Relaxed structures: Pnma Ru2Si(001) on P63/mmc Ru(10-10)

4 cells of Ru2Si(001) on 7 of Ru(10-10), with [100] along [1-21-3]; the film is strained by −0.3% and −4.0% in the plane and +2.5% along its normal. The learned potential PET-MAD placed the film on the substrate, for up to three pairs of terminations. DFT then relaxed up to 6 Å on each side of the interface, with the rest of the substrate held and the rest of the film rigid, and the same atoms of each slab alone.

The interface (134 Ru and 32 Si atoms), relaxed in r2SCAN+rVV10:
166
Lattice="2.6992 4.2669 0 -13.4958 8.5338 0 0 0 38.4" pbc="T T F"
Ru -2.698 3.196 6.623
Ru 0.001 3.196 6.623
Ru -10.796 7.463 6.623
Ru -8.096 7.463 6.623
Ru -5.397 7.463 6.623
Ru -2.698 7.463 6.623
Ru -10.796 11.73 6.623
Ru -1.348 1.063 7.285
Ru -6.746 5.33 7.285
Ru -4.047 5.33 7.285
Ru -1.348 5.33 7.285
Ru -12.144 9.597 7.285
Ru -9.445 9.597 7.285
Ru -6.746 9.597 7.285
Ru -4.05 3.199 8.808
Ru -1.35 3.199 8.808
Ru 1.349 3.199 8.808
Ru -9.448 7.466 8.808
Ru -6.749 7.466 8.808
Ru -4.05 7.466 8.808
Ru -9.448 11.732 8.808
Ru 0 1.065 9.578
Ru -8.098 5.332 9.578
Ru -5.399 5.332 9.578
Ru -2.699 5.332 9.578
Ru 0 5.332 9.578
Ru -10.797 9.598 9.578
Ru -8.098 9.598 9.578
Ru -2.7 3.2 11.162
Ru -0.001 3.2 11.162
Ru -10.797 7.466 11.162
Ru -8.098 7.466 11.162
Ru -5.399 7.466 11.162
Ru -2.7 7.466 11.162
Ru -10.797 11.733 11.162
Ru -1.357 1.073 11.942
Ru -6.753 5.329 11.931
Ru -4.041 5.328 11.937
Ru -1.356 5.326 11.941
Ru -12.151 9.602 11.908
Ru -9.444 9.599 11.923
Ru -6.751 9.598 11.904
Ru -4.052 3.189 13.524
Ru 1.354 3.213 13.502
Ru -9.454 7.464 13.494
Ru -6.758 7.458 13.492
Ru -4.049 7.455 13.5
Ru -9.443 11.731 13.498
Ru -1.36 3.195 13.553
Ru 0.026 1.064 14.231
Ru -8.138 5.314 14.243
Ru -5.374 5.319 14.223
Ru -10.83 9.602 14.21
Ru -8.051 9.58 14.237
Ru -2.707 5.328 14.296
Ru -0.027 5.333 14.278
Ru 0.055 3.164 15.817
Ru -8.108 7.433 15.836
Ru -2.683 7.439 15.804
Ru -10.741 7.478 15.797
Ru -5.487 7.463 15.761
Ru -10.803 11.765 15.776
Ru -2.767 3.216 15.866
Ru -9.44 9.711 16.34
Ru -6.761 5.227 16.396
Ru -1.38 1.124 16.488
Ru -4.18 5.474 16.627
Ru -12.1 9.54 16.583
Ru -1.302 5.217 16.687
Ru -6.811 9.561 16.708
Ru -6.523 6.921 18.142
Si -2.282 6.68 18.245
Si 1.549 3.939 18.285
Ru -10.02 8.552 18.314
Si -8.595 10.69 18.341
Ru 0.061 2.144 18.36
Ru -3.219 4.218 18.436
Si -5.239 8.799 18.387
Ru -2.406 1.952 18.677
Ru -5.708 4.584 19.003
Ru -12.382 8.512 19.115
Ru -8.906 6.546 19.182
Ru -0.936 4.269 19.571
Ru -4.257 6.599 19.623
Ru -7.65 8.737 19.685
Ru -10.984 10.697 19.69
Ru 1.643 4.772 20.636
Ru -1.651 6.898 20.648
Si -6.492 6.773 20.656
Si 0.29 2.536 20.757
Si -3.059 4.714 20.767
Si -9.836 8.896 20.771
Ru -5.06 8.962 20.842
Ru -8.438 11.12 20.823
Ru -5.182 5.1 21.776
Ru -8.531 7.221 21.808
Ru -11.972 9.322 21.812
Ru -1.813 2.942 21.862
Si -0.415 5.193 21.925
Si -3.694 7.296 21.989
Si -10.561 11.59 21.968
Si -7.139 9.453 22.053
Ru 0.759 3.303 22.95
Ru -5.965 7.516 22.945
Ru -2.593 5.414 22.966
Ru -9.39 9.684 22.971
Ru -0.603 1.123 23.451
Ru -3.977 3.256 23.451
Ru -7.351 5.39 23.451
Ru -10.725 7.523 23.451
Si -1.709 3.095 24.322
Si -5.083 5.229 24.322
Si -8.457 7.362 24.322
Si -11.831 9.496 24.322
Ru -0.423 5.136 24.602
Ru -3.797 7.27 24.602
Ru -7.171 9.403 24.602
Ru -10.545 11.537 24.602
Ru 0.339 2.592 25.559
Ru -3.035 4.726 25.559
Ru -6.409 6.859 25.559
Ru -9.783 8.993 25.559
Si 1.625 4.637 25.835
Si -1.748 6.771 25.835
Si -5.122 8.904 25.835
Si -8.496 11.038 25.835
Ru -2.179 2.342 26.706
Ru -5.553 4.475 26.706
Ru -8.927 6.609 26.706
Ru -12.301 8.742 26.706
Ru -0.83 4.483 27.211
Ru -4.204 6.616 27.211
Ru -7.578 8.75 27.211
Ru -10.952 10.883 27.211
Si 0.277 2.497 28.088
Si -3.097 4.63 28.088
Si -6.471 6.763 28.088
Si -9.845 8.897 28.088
Ru 1.688 4.729 28.432
Ru -1.686 6.862 28.432
Ru -5.06 8.995 28.432
Ru -8.434 11.129 28.432
Ru -1.772 2.993 29.308
Ru -5.146 5.126 29.308
Ru -8.52 7.259 29.308
Ru -11.894 9.393 29.308
Si -0.391 5.177 29.524
Si -3.765 7.31 29.524
Si -7.138 9.444 29.524
Si -10.512 11.577 29.524
Ru 0.718 3.197 30.526
Ru -2.656 5.331 30.526
Ru -6.03 7.464 30.526
Ru -9.404 9.598 30.526
Ru -0.593 1.116 31.017
Ru -3.967 3.249 31.017
Ru -7.341 5.383 31.017
Ru -10.715 7.516 31.017
Si -1.49 3.441 31.739
Si -4.864 5.574 31.739
Si -8.238 7.708 31.739
Si -11.612 9.841 31.739
Ru -0.195 5.483 31.837
Ru -3.569 7.616 31.837
Ru -6.943 9.75 31.837
Ru -10.317 11.883 31.837

The strained slab of Pnma Ru2Si(001) alone (64 Ru and 32 Si atoms), relaxed in r2SCAN+rVV10:
96
Lattice="2.6992 4.2669 0 -13.4958 8.5338 0 0 0 26.88" pbc="T T F"
Ru 0.07 2.194 6.641
Ru -3.305 4.327 6.641
Ru -6.679 6.461 6.641
Ru -10.052 8.595 6.641
Si 1.376 4.26 6.75
Si -1.998 6.393 6.75
Si -5.373 8.527 6.75
Si -8.746 10.661 6.75
Ru -2.276 2.221 7.553
Ru -5.65 4.355 7.553
Ru -9.024 6.488 7.553
Ru -12.398 8.622 7.553
Ru -0.883 4.423 7.965
Ru -4.257 6.557 7.965
Ru -7.631 8.69 7.965
Ru -11.004 10.823 7.965
Si 0.268 2.509 8.981
Si -3.106 4.642 8.981
Si -6.48 6.776 8.981
Si -9.854 8.909 8.981
Ru 1.642 4.681 9.19
Ru -1.731 6.814 9.189
Ru -5.106 8.948 9.19
Ru -8.479 11.081 9.19
Ru -1.828 2.928 10.071
Ru -5.202 5.062 10.071
Ru -8.576 7.195 10.071
Ru -11.95 9.329 10.071
Si -0.427 5.143 10.399
Si -3.801 7.276 10.399
Si -7.175 9.41 10.4
Si -10.549 11.543 10.4
Ru 0.706 3.199 11.304
Ru -2.668 5.333 11.304
Ru -6.042 7.466 11.304
Ru -9.416 9.6 11.304
Ru -0.646 1.067 11.81
Ru -4.021 3.2 11.81
Ru -7.395 5.334 11.81
Ru -10.768 7.467 11.81
Si -1.752 3.039 12.68
Si -5.126 5.173 12.68
Si -8.5 7.306 12.68
Si -11.874 9.44 12.68
Ru -0.467 5.08 12.961
Ru -3.841 7.214 12.961
Ru -7.215 9.347 12.961
Ru -10.588 11.481 12.961
Ru 0.295 2.537 13.918
Ru -3.079 4.67 13.918
Ru -6.452 6.803 13.918
Ru -9.826 8.937 13.918
Si 1.582 4.581 14.194
Si -1.792 6.715 14.194
Si -5.166 8.848 14.194
Si -8.54 10.982 14.194
Ru -2.223 2.286 15.065
Ru -5.597 4.42 15.065
Ru -8.971 6.553 15.065
Ru -12.345 8.687 15.065
Ru -0.874 4.427 15.57
Ru -4.247 6.56 15.57
Ru -7.621 8.694 15.57
Ru -10.995 10.827 15.57
Si 0.233 2.441 16.447
Si -3.141 4.574 16.447
Si -6.514 6.707 16.447
Si -9.888 8.841 16.447
Ru 1.644 4.673 16.79
Ru -1.73 6.806 16.79
Ru -5.104 8.94 16.79
Ru -8.478 11.073 16.79
Ru -1.815 2.937 17.667
Ru -5.189 5.07 17.667
Ru -8.563 7.204 17.667
Ru -11.937 9.337 17.667
Si -0.434 5.121 17.882
Si -3.808 7.255 17.882
Si -7.182 9.388 17.882
Si -10.556 11.521 17.882
Ru 0.674 3.141 18.884
Ru -2.7 5.275 18.884
Ru -6.073 7.409 18.884
Ru -9.447 9.542 18.884
Ru -0.637 1.06 19.375
Ru -4.011 3.193 19.375
Ru -7.385 5.327 19.375
Ru -10.759 7.46 19.375
Si -1.534 3.385 20.098
Si -4.908 5.518 20.098
Si -8.282 7.652 20.098
Si -11.656 9.785 20.098
Ru -0.239 5.427 20.196
Ru -3.612 7.56 20.196
Ru -6.987 9.694 20.196
Ru -10.36 11.827 20.196
